Relaxed surfaces of PrRe4Si2 (Cmmm)

Miller indices refer to the conventional cell with roughly a = 4.2 Å, b = 14.0 Å, c = 4.1 Å. A slab's termination, or an adsorbate's site, needn't be the most stable one. Unless it was free, the lattice is the bulk crystal's, which may come from another functional.

A (010) slab (4 Pr, 16 Re and 8 Si atoms), relaxed in r2SCAN:
28
Lattice="5.8878 0 0 0.0439 5.8876 0 0 0 29.4737" pbc="T T F"
Pr 0 0 8.118
Si 2.944 0 9.099
Si 0.022 2.944 9.099
Re 4.406 1.493 10.415
Re 1.526 4.394 10.415
Re 1.501 1.49 10.529
Re 4.43 4.397 10.529
Re 0 0 11.947
Re 2.966 2.944 12.026
Re 2.944 0 12.063
Re 0.022 2.944 12.063
Si 4.437 1.462 13.482
Si 1.495 4.426 13.482
Pr 1.481 1.47 14.737
Pr 4.451 4.418 14.737
Si 4.437 1.462 15.991
Si 1.495 4.426 15.991
Re 2.944 0 17.411
Re 0.022 2.944 17.411
Re 2.966 2.944 17.448
Re 0 0 17.527
Re 1.501 1.49 18.944
Re 4.43 4.397 18.944
Re 4.406 1.493 19.058
Re 1.526 4.394 19.058
Si 2.944 0 20.374
Si 0.022 2.944 20.374
Pr 0 0 21.356

A (010) slab (2 Pr, 8 Re and 4 Si atoms), relaxed in r2SCAN with the first 5 atoms held:
14
Lattice="4.1478 0 0 0 4.1788 0 0 0 28.215" pbc="T T F"
Re 0 0 11.992
Re 2.074 2.089 12.058
Si 2.074 0 13.478
Pr 0 2.089 14.737
Si 2.074 0 15.996
Pr 0 0 8.071
Si 2.074 2.089 8.996
Re 2.074 0 10.446
Re 0 2.089 10.52
Re 2.074 2.089 17.426
Re 0 0 17.496
Re 2.074 0 19.026
Re 0 2.089 18.956
Si 2.074 2.089 20.282
